Relaxed surfaces of RhIrGa2 (P4/mmm)

Miller indices refer to the conventional cell with roughly a = 4.2 Å, c = 3.0 Å. A slab's termination, or an adsorbate's site, needn't be the most stable one. Unless it was free, the lattice is the bulk crystal's, which may come from another functional.

A (100) slab (4 Ga, 2 Ir and 2 Rh atoms), relaxed in RPBE with the first 4 atoms held:
8
Lattice="3.0414 0 0 0 4.3547 0 0 0 20.872" pbc="T T F"
Ga 1.521 2.177 5.763
Rh 0 0 6.032
Ga 1.521 0 8.097
Ir 0 2.177 8.097
Rh 0 0 10.185
Ga 1.521 2.177 10.245
Ir 0 2.177 12.293
Ga 1.521 0 12.615

A (100) slab with C added as an adsorbate (1 C, 8 Ga, 4 Ir and 4 Rh atoms), relaxed in RPBE with the first 8 atoms held:
17
Lattice="3.0414 4.3547 0 -3.0414 4.3547 0 0 0 20.872" pbc="T T F"
Ga -1.521 2.177 5.763
Ga 1.521 2.177 5.763
Rh 0 0 6.032
Rh 0 4.355 6.032
Ir 0 2.177 8.097
Ga -1.521 4.355 8.097
Ga 1.521 4.355 8.097
Ir 0 6.532 8.097
Rh 0.004 0.012 10.229
Ga -1.521 2.202 10.194
Rh -0.004 4.367 10.229
Ga -1.521 6.517 10.235
Ir -0.113 2.217 12.405
Ga 1.521 4.294 12.385
Ir 0.113 6.572 12.405
C -1.521 3.057 13.409
Ga -1.521 5.058 13.537

A (100) slab with C added as an adsorbate (1 C, 8 Ga, 4 Ir and 4 Rh atoms), relaxed in RPBE with the first 8 atoms held:
17
Lattice="3.0414 4.3547 0 -3.0414 4.3547 0 0 0 20.872" pbc="T T F"
Ga -1.521 2.177 5.763
Ga 1.521 2.177 5.763
Rh 0 0 6.032
Rh 0 4.355 6.032
Ir 0 2.177 8.097
Ga -1.521 4.355 8.097
Ga 1.521 4.355 8.097
Ir 0 6.532 8.097
Ga -1.521 2.177 10.22
Ga 1.521 2.177 10.172
Rh 0 0 10.332
Rh 0 4.355 10.332
Ir -0.095 2.177 12.505
Ga 1.521 4.186 12.519
Ga -1.521 4.523 12.519
Ir 0.095 6.532 12.505
C -1.521 2.177 13.745

A (100) slab (8 Ga, 4 Ir and 4 Rh atoms), relaxed in RPBE with the first 8 atoms held:
16
Lattice="3.0414 4.3547 0 -3.0414 4.3547 0 0 0 20.872" pbc="T T F"
Ga -1.521 2.177 5.763
Ga 1.521 2.177 5.763
Rh 0 0 6.032
Rh 0 4.355 6.032
Ir 0 2.177 8.097
Ga -1.521 4.355 8.097
Ga 1.521 4.355 8.097
Ir 0 6.532 8.097
Rh 0 0 10.183
Ga -1.521 2.177 10.236
Ga 1.521 2.177 10.236
Rh 0 4.355 10.183
Ir 0 2.178 12.283
Ir 0 6.533 12.283
Ga -1.521 4.356 12.603
Ga 1.521 4.355 12.602

A (100) slab with CH3 added as an adsorbate (1 C, 8 Ga, 3 H, 4 Ir and 4 Rh atoms), relaxed in RPBE with the first 8 atoms held:
20
Lattice="3.0414 4.3547 0 -3.0414 4.3547 0 0 0 20.872" pbc="T T F"
Ga -1.521 2.177 5.763
Ga 1.521 2.177 5.763
Rh 0 0 6.032
Rh 0 4.355 6.032
Ir 0 2.177 8.097
Ga -1.521 4.355 8.097
Ga 1.521 4.355 8.097
Ir 0 6.532 8.097
Rh 0 0.047 10.192
Rh 0 4.304 10.191
Ga -1.517 6.531 10.252
Ga 1.517 6.531 10.253
Ir -0.001 6.539 12.268
Ir -0.001 2.182 12.469
Ga -1.517 4.359 12.511
Ga 1.515 4.358 12.511
C -0.002 2.093 14.647
H -0.006 1.057 15.005
H -0.894 2.592 15.041
H 0.893 2.586 15.041

A (100) slab with CH3 added as an adsorbate (1 C, 8 Ga, 3 H, 4 Ir and 4 Rh atoms), relaxed in RPBE with the first 8 atoms held:
20
Lattice="3.0414 4.3547 0 -3.0414 4.3547 0 0 0 20.872" pbc="T T F"
Ga -1.521 4.355 5.714
Ga 1.521 4.355 5.714
Ir 0 2.177 6.037
Ir 0 6.532 6.037
Rh 0 0 8.097
Ga -1.521 2.177 8.097
Ga 1.521 2.177 8.097
Rh 0 4.355 8.097
Ir 0 2.204 10.195
Ir 0 6.501 10.191
Ga -1.513 4.355 10.26
Ga 1.513 4.355 10.26
Rh 0 0.015 12.272
Ga -1.517 2.196 12.501
Ga 1.517 2.196 12.501
Rh 0 4.385 12.488
C 0 4.204 14.659
H 0 3.162 15.001
H -0.896 4.702 15.044
H 0.896 4.702 15.044
